Relaxed structures from a DFT study of these cases:
- a Zn vacancy with added 2 H near the interface of amorphous Al2O3 on amorphous InGaZn4O7
- a Zn vacancy near the interface of amorphous Al2O3 on amorphous InGaZn4O7

They can include metastable forms and reference structures, such as a clean host or a free molecule. Learned potentials proposed many of the starting structures, and made any amorphous part.

A periodic cell (Al52Ga11H2In11O155Zn43), relaxed in HSE06:
274
Lattice="11 0 0 0 11 0 0 0 25.5228" pbc="T T T"
Al 3.616 1.34 0.046
Zn 3.578 4.387 0.033
Zn 0.554 1.333 0.17
O 5.521 3.87 0.16
O 8.566 7.759 0.161
Al 10.682 4.584 0.328
Zn 2.244 6.968 0.359
Zn 10.52 7.907 0.417
Zn 5.091 8.624 0.366
Ga 6.643 0.486 0.494
O 7 9.718 0.568
In 7.569 5.814 0.656
O 3.204 8.835 0.769
Zn 8.635 2.256 1.419
O 3.01 5.607 1.417
O 6.013 7.193 1.409
O 3.983 1.829 1.705
O 10.453 1.526 1.826
O 6.886 1.328 2.107
O 7.788 3.938 2.052
O 10.879 4.463 2.112
O 0.892 7.588 2.087
In 7.765 8.434 2.097
In 5.739 3.164 2.26
Zn 4.482 6.495 2.378
O 8.632 6.549 2.521
Zn 1.379 5.685 2.561
Zn 2.402 8.873 2.621
Zn 10.766 10.868 2.792
O 9.571 9.331 2.93
Ga 3.098 0.929 3.073
Zn 0.364 2.767 3.141
O 1.722 10.655 3.059
O 4.891 4.839 3.297
Zn 10.537 7.687 3.543
In 8.964 4.795 3.609
O 3.833 7.888 3.629
O 6.996 9.549 3.638
O 2.204 2.419 3.796
Zn 6.353 0.601 3.861
O 4.443 10.974 3.865
O 5.569 2.5 4.365
O 1.986 5.444 4.427
Zn 5.334 8.9 4.455
In 3.454 3.837 4.636
Ga 8.689 9.975 4.582
O 10.236 3.361 4.674
O 10.322 0.123 4.776
Zn 5.794 5.668 4.82
O 0.974 8.351 4.863
O 9.992 6.273 4.975
Zn 2.653 7.279 5.088
Zn 1.067 10.3 5.213
O 7.615 4.973 5.264
O 7.719 0.374 5.364
O 6.382 7.322 5.546
In 0.412 4.804 5.709
Zn 4.352 0.424 5.756
O 8.981 8.582 5.753
Zn 9.467 1.528 5.903
Ga 8.164 6.828 5.878
O 4.663 4.618 6.074
O 2.484 0.199 6.216
In 6.486 3.168 6.162
O 5.176 9.69 6.233
O 1.854 3.573 6.642
In 10.789 7.908 6.586
O 3.296 7.703 6.86
Zn 1.59 1.651 7.019
Zn 6.745 10.701 6.958
O 5.477 1.382 7.052
O 8.233 2.424 7.126
Zn 5.405 8.066 7.241
O 0.601 6.131 7.38
Zn 2.837 9.565 7.447
O 0.786 9.46 7.455
O 10.761 1.471 7.56
O 8.726 6.842 7.697
Zn 4.691 5.069 7.967
O 6.255 3.981 8.152
Zn 2.337 6.796 8.248
Zn 9.729 2.831 8.521
Ga 1.999 3.84 8.496
O 6.965 9.519 8.494
Zn 4.293 1.165 8.586
O 5.641 6.698 8.562
Zn 0.074 10.833 8.59
Zn 7.339 5.569 8.681
Zn 7.021 2.312 8.775
O 2.635 2.143 8.869
Zn 10.255 5.676 8.934
O 3.944 10.261 8.918
O 3.126 5.134 9.111
In 8.608 8.425 9.247
O 8.789 4.437 9.274
O 0.42 3.994 9.383
O 9.598 10.192 9.751
O 2.341 7.755 9.875
O 5.714 1.404 9.951
O 10.415 7.285 9.974
Zn 5.796 10.164 10.03
O 8.587 2.029 10.07
O 1.306 0.013 10.152
O 7.559 7.03 10.434
Zn 5.489 7.201 10.404
In 2.923 9.6 10.676
Ga 8.596 0.383 10.866
In 2.219 1.731 10.963
Ga 0.946 7.323 10.977
Ga 8.428 3.677 11.062
H 8.176 6.683 11.092
O 4.816 8.809 11.242
O 6.621 3.925 11.349
Zn 3.415 5.137 11.254
Zn 10.97 10.234 11.344
Ga 5.436 2.497 11.392
Zn 0.417 4.367 11.36
O 7.189 10.407 11.371
O 3.726 3.209 11.49
O 3.464 0.292 11.843
O 9.623 4.864 11.757
O 1.623 5.837 11.988
O 4.928 6.127 11.975
O 1.085 8.846 11.998
O 0.758 2.631 12.147
O 9.818 0.436 12.229
Zn 6.506 5.318 12.793
O 8.418 2.602 12.886
H 8.936 7.742 12.949
O 9.23 8.667 12.921
Zn 4.709 7.83 13.006
O 5.615 1.652 13.131
Zn 7.543 9.648 13.064
Ga 10.17 2.051 13.15
Al 4.105 0.567 13.431
Zn 9.651 5.378 13.624
O 7.966 6.298 13.653
Zn 0.025 8.661 13.671
O 2.948 7.587 13.855
Al 1.939 6.122 14.007
Ga 7.092 2.438 14.131
Zn 1.555 2.727 14.134
Zn 4.29 3.307 14.079
O 2.698 4.487 14.188
O 0.166 6.749 14.196
O 6.276 8.357 14.153
O 3.177 1.712 14.275
O 10.501 3.815 14.339
O 6.163 4.088 14.346
O 4.187 10.028 14.365
O 0.148 1.329 14.475
O 7.128 10.685 14.66
O 1.218 9.701 14.826
Al 2.819 8.958 14.947
Al 7.519 7.338 15.02
Al 5.721 9.796 15.314
Al 0.328 0.05 15.575
O 7.772 1.91 15.788
O 1.743 6.029 15.936
O 8.993 7.833 15.907
Al 8.088 0.202 16.008
O 4.299 5.727 16.006
Al 0.113 6.752 16.024
O 9.679 10.446 15.966
Al 10.718 3.821 16.064
Al 2.898 4.5 16.121
Al 5.853 4.797 16.068
O 1.459 3.296 16.234
O 4.566 3.281 16.168
O 6.753 6.4 16.265
O 5.281 0.182 16.598
O 10.065 5.45 16.58
O 3.147 8.43 16.584
O 6.32 8.92 16.733
O 7.365 4.188 16.982
Al 9.704 8.994 16.985
O 0.88 0.572 17.077
Al 4.814 1.819 17.124
O 0.307 8.224 17.052
O 9.831 2.918 17.225
Al 3.502 6.517 17.426
Al 1.593 2.042 17.512
Al 7.949 2.578 17.524
Al 8.522 5.396 17.539
O 7.707 0.012 17.746
Al 6.396 7.477 17.82
Al 1.891 8.666 17.83
O 3.256 1.566 17.943
O 3.019 4.767 17.912
Al 6.051 10.266 18.009
O 6.15 2.361 18.214
O 5 6.573 18.456
O 7.756 6.615 18.584
O 2.397 7.218 18.629
O 9.468 9.452 18.683
O 2.193 10.05 18.837
O 1.075 2.974 18.911
O 8.787 1.916 19.068
Al 10.187 3.1 19.084
O 9.146 4.592 19.091
O 5.962 8.836 19.103
Al 8.919 0.158 19.243
Al 3.298 0.362 19.244
O 5.057 0.152 19.343
Al 2.486 4.204 19.467
Al 5.72 3.115 19.728
O 3.921 3.134 20.094
O 6.436 4.705 20.066
O 1.128 5.304 20.082
Al 5.178 5.944 20.096
Al 9.988 8.518 20.07
Al 8.168 5.637 20.153
O 0.714 8.422 20.15
O 10.654 0.262 20.268
Al 2.016 6.971 20.34
Al 1.161 10.158 20.421
O 9.32 7.008 20.468
O 3.556 5.595 20.642
Al 5.025 8.653 20.587
O 7.737 10.833 20.562
O 2.422 0.437 20.786
Al 6.082 0.363 20.877
O 10.525 3.036 20.932
O 3.298 8.343 20.985
O 5.872 2.086 21.152
O 5.841 7.168 21.203
Al 0.568 4.358 21.425
O 9.502 9.197 21.648
Al 10.733 1.438 21.665
O 5.283 9.997 21.669
Al 4.216 2.649 21.842
O 2.188 3.754 22.048
O 8.368 5.552 22.022
O 1.826 6.644 22.143
Al 9.019 7.3 22.191
Al 8.396 10.502 22.224
O 0.936 10.081 22.358
O 9.226 1.14 22.525
Al 3.274 5.343 22.51
Al 2.334 0.325 22.577
O 3.937 1.159 22.769
O 4.699 4.087 22.821
Al 2.967 8.071 22.752
O 1.053 1.622 22.935
O 6.826 0.336 22.988
O 10.782 4.816 22.959
O 7.626 7.928 23.015
Al 5.966 7.219 23.089
O 4.201 6.831 23.168
Al 8.951 4.588 23.336
O 10.43 7.499 23.269
O 7.551 3.384 23.397
Al 10.605 9.315 23.366
Al 5.055 10.569 23.387
Al 7.891 1.666 23.547
O 3.244 9.851 23.484
Al 0.811 6.358 23.652
Al 1.64 3.267 23.776
O 8.953 9.954 23.889
Al 6.035 4.214 23.996
O 2.271 5.088 24.086
O 5.747 8.871 24.083
O 6.524 5.876 24.214
O 1.929 7.87 24.221
Al 7.697 8.888 24.549
O 2.998 2.731 24.783
Al 2.115 9.57 25.004
O 5.044 0.412 25.076
O 0.378 3.161 25.09
O 9.073 4.746 25.114
O 0.292 9.543 25.076
O 8.01 1.467 25.267
O 0.34 6.151 25.419
O 2.174 0.313 25.51

A periodic cell (Al52Ga11H2In11O155Zn43, charge +2), relaxed in HSE06:
274
Lattice="11 0 0 0 11 0 0 0 25.5228" pbc="T T T"
O 2.198 0.315 0.005
Al 3.637 1.347 0.023
Zn 3.595 4.38 0.027
Zn 0.573 1.339 0.147
O 5.539 3.883 0.151
O 8.579 7.763 0.182
Al 10.71 4.595 0.318
Zn 2.312 6.928 0.281
Zn 10.548 7.91 0.389
Zn 5.112 8.646 0.359
Ga 6.666 0.506 0.486
In 7.587 5.837 0.633
O 7.022 9.736 0.575
O 3.22 8.82 0.759
Zn 8.639 2.323 1.381
O 3.023 5.608 1.421
O 6.042 7.207 1.423
O 3.984 1.869 1.684
O 10.447 1.569 1.806
O 7.788 4.009 2.044
O 6.893 1.368 2.1
O 10.883 4.49 2.106
O 0.867 7.61 2.099
In 7.754 8.459 2.107
In 5.748 3.201 2.227
Zn 4.484 6.529 2.36
Zn 1.377 5.721 2.537
O 8.714 6.626 2.607
Zn 2.371 8.878 2.571
Zn 10.676 10.908 2.744
Ga 3.07 0.965 3.012
O 9.53 9.367 2.98
O 1.678 10.687 3.013
Zn 0.348 2.809 3.129
O 4.915 4.88 3.289
Zn 10.468 7.664 3.489
In 8.948 4.827 3.629
O 3.804 7.907 3.62
O 6.957 9.57 3.658
O 4.393 0.008 3.85
Zn 6.311 0.629 3.827
O 2.187 2.432 3.796
O 5.535 2.528 4.343
O 1.968 5.46 4.434
Zn 5.271 8.953 4.431
In 3.47 3.864 4.561
Ga 8.645 9.987 4.614
O 10.226 3.422 4.671
O 10.275 0.161 4.782
Zn 5.783 5.726 4.821
O 0.966 8.411 4.856
Zn 1.091 10.373 4.99
O 9.962 6.348 5.08
Zn 2.634 7.295 5.074
O 7.595 5.009 5.29
O 7.652 0.394 5.379
O 6.373 7.363 5.588
Zn 4.223 0.46 5.725
In 0.405 4.832 5.719
Zn 9.389 1.487 5.941
Ga 8.156 6.863 5.912
O 8.921 8.662 5.885
In 6.429 3.205 6.133
O 4.626 4.652 6.052
O 2.362 0.173 6.217
O 5.018 9.702 6.221
In 10.802 7.991 6.543
O 1.761 3.54 6.702
O 3.249 7.66 6.882
Zn 6.58 10.75 6.895
O 5.348 1.423 7.036
Zn 1.445 1.627 6.985
O 8.178 2.455 7.114
Zn 5.304 8.053 7.209
O 0.541 6.173 7.413
Zn 2.76 9.545 7.423
O 10.665 1.376 7.637
O 0.787 9.295 7.746
O 8.657 6.865 7.792
Zn 4.628 5.089 7.942
O 6.181 3.968 8.148
Zn 2.276 6.779 8.278
Zn 9.676 2.821 8.524
Ga 1.955 3.78 8.541
O 6.708 9.641 8.479
Zn 4.192 1.166 8.578
O 5.639 6.699 8.569
Zn 6.927 2.287 8.73
Zn 7.274 5.52 8.668
Zn 0.011 10.756 8.684
Zn 10.224 5.659 8.81
O 2.498 2.054 8.958
O 3.739 10.298 8.955
O 3.088 5.088 9.127
In 8.291 8.515 9.093
O 8.755 4.47 9.295
O 0.36 3.977 9.393
O 9.483 10.069 9.727
O 5.648 1.369 9.941
O 2.31 7.684 9.941
O 8.492 2.026 10.008
Zn 5.677 10.241 10.122
O 10.428 6.869 10.414
Zn 5.446 7.222 10.401
O 1.059 10.925 10.438
O 7.503 7.213 10.523
Ga 8.528 0.357 10.739
In 2.845 9.564 10.712
In 2.193 1.691 11.047
Ga 8.411 3.666 11.046
H 9.933 6.232 11.007
Ga 1.088 7.214 11.175
O 4.756 8.823 11.241
Zn 0.46 4.33 11.344
Zn 3.489 5.074 11.273
Ga 5.438 2.464 11.399
O 6.611 3.899 11.35
H 7.944 7.206 11.381
O 7.17 10.401 11.389
O 3.732 3.16 11.504
Zn 10.818 10.114 11.653
O 9.652 4.809 11.789
O 3.453 0.254 11.854
O 9.827 0.624 12.022
O 4.949 6.135 11.98
O 1.713 5.729 12.095
O 1.127 8.83 12.066
O 0.805 2.666 12.22
O 9.582 9.147 12.735
O 8.428 2.542 12.844
Zn 6.513 5.296 12.798
Zn 4.764 7.853 13.016
O 5.639 1.608 13.12
Zn 7.689 9.663 13.066
Ga 10.205 2.176 13.212
Al 4.143 0.512 13.433
O 7.979 6.297 13.599
Zn 9.65 5.394 13.662
O 2.981 7.56 13.85
Zn 10.994 8.582 13.887
Al 2.02 6.058 14.05
Ga 7.116 2.382 14.136
Zn 4.343 3.248 14.116
O 6.385 8.393 14.094
Zn 1.629 2.65 14.199
O 2.757 4.42 14.229
O 0.212 6.684 14.213
O 3.235 1.642 14.313
O 6.211 4.048 14.345
O 0.196 1.227 14.372
O 10.442 3.774 14.377
O 4.251 9.972 14.355
O 7.203 10.715 14.637
O 1.278 9.67 14.869
Al 7.573 7.33 14.977
Al 2.877 8.923 14.97
Al 5.805 9.807 15.299
Al 0.372 0.036 15.577
O 7.833 1.916 15.783
O 9.088 7.864 15.773
O 1.8 5.993 15.944
Al 8.146 0.208 16.015
O 4.344 5.703 16.004
O 9.726 10.435 15.963
Al 10.74 3.804 16.098
Al 2.963 4.454 16.144
Al 5.911 4.792 16.069
Al 0.182 6.71 16.058
O 1.479 3.271 16.231
O 4.602 3.261 16.175
O 6.789 6.409 16.218
O 5.335 0.173 16.577
O 10.104 5.438 16.591
O 3.193 8.386 16.599
O 6.419 8.924 16.705
O 7.405 4.184 16.988
Al 9.738 8.973 16.972
O 0.893 0.595 17.068
Al 4.852 1.798 17.136
O 0.341 8.194 17.053
O 9.853 2.909 17.251
Al 3.546 6.504 17.428
Al 1.628 2.038 17.54
Al 7.973 2.561 17.544
Al 8.579 5.355 17.574
O 7.75 0.034 17.743
Al 6.439 7.47 17.8
Al 1.927 8.644 17.848
O 3.29 1.551 17.94
O 3.061 4.744 17.919
Al 6.103 10.263 18.002
O 6.184 2.359 18.213
O 5.052 6.549 18.436
O 7.812 6.616 18.55
O 2.434 7.19 18.628
O 9.489 9.439 18.663
O 2.224 10.051 18.817
O 1.106 2.977 18.923
O 8.807 1.916 19.093
Al 10.215 3.087 19.113
O 9.185 4.586 19.118
O 5.977 8.824 19.071
Al 3.34 0.348 19.244
O 5.102 0.151 19.328
Al 8.959 0.156 19.251
Al 2.529 4.208 19.495
Al 5.761 3.116 19.731
O 3.962 3.128 20.098
O 6.475 4.71 20.059
O 1.152 5.306 20.075
Al 5.21 5.942 20.09
O 0.742 8.422 20.12
Al 10.013 8.519 20.063
Al 8.194 5.641 20.164
O 10.683 0.26 20.255
Al 2.038 6.966 20.337
Al 1.19 10.155 20.411
O 9.336 7.015 20.467
O 3.585 5.59 20.632
Al 5.051 8.654 20.572
O 7.766 10.814 20.555
O 2.455 0.429 20.776
Al 6.119 0.361 20.875
O 10.554 3.031 20.946
O 3.322 8.345 20.968
O 5.916 2.085 21.151
O 5.87 7.172 21.19
Al 0.589 4.366 21.422
O 9.537 9.2 21.646
Al 10.762 1.429 21.668
O 5.308 9.995 21.658
Al 4.265 2.646 21.843
O 2.207 3.77 22.043
O 8.389 5.561 22.027
O 1.849 6.648 22.134
Al 9.04 7.309 22.191
Al 8.419 10.495 22.225
O 0.964 10.082 22.344
O 9.251 1.132 22.52
Al 3.301 5.348 22.506
Al 2.366 0.325 22.566
Al 2.989 8.083 22.736
O 3.971 1.158 22.763
O 4.728 4.094 22.813
O 1.084 1.619 22.934
O 6.85 0.335 22.981
O 10.806 4.826 22.958
O 7.648 7.939 23.014
Al 5.988 7.23 23.081
O 4.224 6.844 23.158
Al 8.977 4.591 23.333
O 10.447 7.505 23.275
O 7.577 3.392 23.393
Al 10.63 9.323 23.357
Al 5.081 10.574 23.378
Al 7.913 1.671 23.532
O 3.27 9.859 23.48
Al 0.826 6.366 23.636
Al 1.662 3.272 23.762
O 8.977 9.955 23.892
Al 6.062 4.224 23.985
O 2.303 5.105 24.088
O 5.774 8.88 24.085
O 6.542 5.888 24.213
O 1.943 7.885 24.2
Al 7.718 8.896 24.55
O 3.023 2.735 24.758
Al 2.135 9.576 24.995
O 5.067 0.415 25.076
O 0.406 3.171 25.083
O 9.095 4.756 25.115
O 0.313 9.558 25.071
O 8.028 1.486 25.258
O 0.375 6.16 25.413
